Relaxed surfaces of Rh4GaGeAs2 (P1)

Miller indices refer to the conventional cell with roughly a = 4.9 Å, b = 4.9 Å, c = 4.9 Å, alpha = 90.0°, beta = 90.0°, gamma = 90.0°. A slab's termination, or an adsorbate's site, needn't be the most stable one. Unless it was free, the lattice is the bulk crystal's, which may come from another functional.

A (1-10) slab (8 As, 4 Ga, 4 Ge and 16 Rh atoms), relaxed in r2SCAN+rVV10 with the first 10 atoms held:
32
Lattice="5.0926 0 0 -0.0914 7.0117 0 0 0 27.3919" pbc="T T F"
Rh 4.511 0.18 11.938
Rh 1.881 5.503 12.115
Rh 3.014 2.74 12.755
Ge 1.624 0.811 12.927
As 0.899 3.717 13.456
As 3.454 5.578 13.936
Ga 4.18 1.451 14.503
Rh 0.466 6.517 14.641
Rh 4.464 3.837 15.322
Rh 1.925 2.148 15.498
As 3.353 5.288 7.199
Ga 4.353 1.204 7.828
Rh 0.469 6.021 7.972
Rh 4.232 3.545 8.722
Rh 1.907 1.673 8.86
Ge 1.547 4.053 9.17
Rh 2.985 6.097 9.437
As 0.838 6.909 10.107
As 3.52 1.933 10.557
Ga 4.107 4.747 11.123
Rh 0.578 2.886 11.224
Rh 3.018 6.376 16.158
Ge 1.541 4.507 16.337
As 0.956 0.362 16.843
As 3.476 2.31 17.295
Rh 0.52 3.099 17.978
Ga 4.077 5.148 18.248
Rh 4.473 0.561 18.582
Rh 1.637 5.728 18.682
Rh 2.974 3.116 19.442
Ge 1.776 0.958 19.611
As 0.795 3.988 20.194

A (1-10) slab (6 As, 3 Ga, 3 Ge and 12 Rh atoms), relaxed in RPBE with the first 16 atoms held:
24
Lattice="5.1138 0 0 -0.1044 7.2033 0 0 0 24.1882" pbc="T T F"
As 3.327 5.473 5.975
Ga 4.401 1.328 6.545
Rh 0.467 6.231 6.703
Rh 4.241 3.72 7.474
Rh 1.926 1.807 7.578
Ge 1.545 4.213 8.032
Rh 2.977 6.314 8.253
As 0.922 0.025 8.818
As 3.483 1.916 9.395
Rh 0.513 2.883 10.041
Ga 4.174 4.895 9.952
Rh 4.541 0.136 10.75
Rh 1.89 5.547 10.985
Rh 3.023 2.717 11.649
Ge 1.661 0.716 11.773
As 0.871 3.718 12.293
As 3.423 5.687 12.813
Rh 0.464 6.529 13.472
Ga 4.159 1.431 13.731
Rh 4.432 3.909 14.114
Rh 1.692 1.99 14.24
Rh 2.955 6.533 14.989
Ge 1.767 4.3 15.123
As 0.841 0.209 15.733

A (1-10) slab (6 As, 3 Ga, 3 Ge and 12 Rh atoms), relaxed in RPBE with the first 16 atoms held:
24
Lattice="5.1138 0 0 -0.1044 7.2033 0 0 0 24.1882" pbc="T T F"
As 0.842 0.168 5.954
Ge 1.792 4.243 6.538
Rh 2.964 6.494 6.669
Rh 1.709 1.94 7.44
Rh 4.467 3.85 7.541
Ga 4.167 1.385 7.978
Rh 0.472 6.491 8.217
As 3.433 5.609 8.818
As 0.871 3.718 9.395
Ge 1.661 0.716 9.915
Rh 3.023 2.717 10.039
Rh 1.89 5.547 10.703
Rh 4.541 0.136 10.938
Rh 0.513 2.883 11.647
Ga 4.174 4.895 11.736
As 3.483 1.916 12.293
As 0.8 7.082 12.818
Rh 2.967 6.232 13.456
Ge 1.536 4.122 13.701
Rh 1.886 1.694 14.065
Rh 4.213 3.625 14.21
Rh 0.447 6.14 14.971
Ga 4.362 1.217 15.104
As 3.315 5.384 15.731

A (1-10) slab with H added as an adsorbate (6 As, 3 Ga, 3 Ge, 1 H and 12 Rh atoms), relaxed in RPBE with the first 16 atoms held:
25
Lattice="5.1138 0 0 -0.1044 7.2033 0 0 0 24.1882" pbc="T T F"
As 0.842 0.168 5.954
Ge 1.792 4.243 6.538
Rh 2.964 6.494 6.669
Rh 1.709 1.94 7.44
Rh 4.467 3.85 7.541
Ga 4.167 1.385 7.978
Rh 0.472 6.491 8.217
As 3.433 5.609 8.818
As 0.871 3.718 9.395
Ge 1.661 0.716 9.915
Rh 3.023 2.717 10.039
Rh 1.89 5.547 10.703
Rh 4.541 0.136 10.938
Rh 0.513 2.883 11.647
Ga 4.174 4.895 11.736
As 3.483 1.916 12.293
As 0.822 7.103 12.781
Rh 2.956 6.204 13.461
Ge 1.558 4.139 13.686
Rh 1.893 1.689 14.123
Rh 4.277 3.663 14.227
Rh 0.459 6.354 15.025
Ga 4.31 1.301 15.122
H 1.505 0.545 15.531
As 3.398 5.378 15.75

A (1-10) slab with H added as an adsorbate (6 As, 3 Ga, 3 Ge, 1 H and 12 Rh atoms), relaxed in RPBE with the first 16 atoms held:
25
Lattice="5.1138 0 0 -0.1044 7.2033 0 0 0 24.1882" pbc="T T F"
As 3.327 5.473 5.975
Ga 4.401 1.328 6.545
Rh 0.467 6.231 6.703
Rh 4.241 3.72 7.474
Rh 1.926 1.807 7.578
Ge 1.545 4.213 8.032
Rh 2.977 6.314 8.253
As 0.922 0.025 8.818
As 3.483 1.916 9.395
Rh 0.513 2.883 10.041
Ga 4.174 4.895 9.952
Rh 4.541 0.136 10.75
Rh 1.89 5.547 10.985
Rh 3.023 2.717 11.649
Ge 1.661 0.716 11.773
As 0.871 3.718 12.293
As 3.434 5.666 12.788
Rh 0.452 6.557 13.498
Ga 4.168 1.407 13.734
Rh 1.731 1.965 14.25
Rh 4.43 3.905 14.157
Rh 2.967 6.307 15.053
Ge 1.67 4.216 15.169
H 4.056 5.046 15.553
As 0.955 0.225 15.772

A (1-10) slab with H added as an adsorbate (6 As, 3 Ga, 3 Ge, 1 H and 12 Rh atoms), relaxed in RPBE with the first 16 atoms held:
25
Lattice="5.1138 0 0 -0.1044 7.2033 0 0 0 24.1882" pbc="T T F"
As 0.842 0.168 5.954
Ge 1.792 4.243 6.538
Rh 2.964 6.494 6.669
Rh 1.709 1.94 7.44
Rh 4.467 3.85 7.541
Ga 4.167 1.385 7.978
Rh 0.472 6.491 8.217
As 3.433 5.609 8.818
As 0.871 3.718 9.395
Ge 1.661 0.716 9.915
Rh 3.023 2.717 10.039
Rh 1.89 5.547 10.703
Rh 4.541 0.136 10.938
Rh 0.513 2.883 11.647
Ga 4.174 4.895 11.736
As 3.483 1.916 12.293
As 0.837 7.063 12.795
Rh 2.975 6.183 13.456
Ge 1.549 4.098 13.743
Rh 1.935 1.666 14.063
Rh 4.257 3.589 14.41
Rh 0.474 6.151 14.968
Ga 4.439 1.161 15.09
As 3.34 5.507 15.776
H 4.26 3.187 15.952
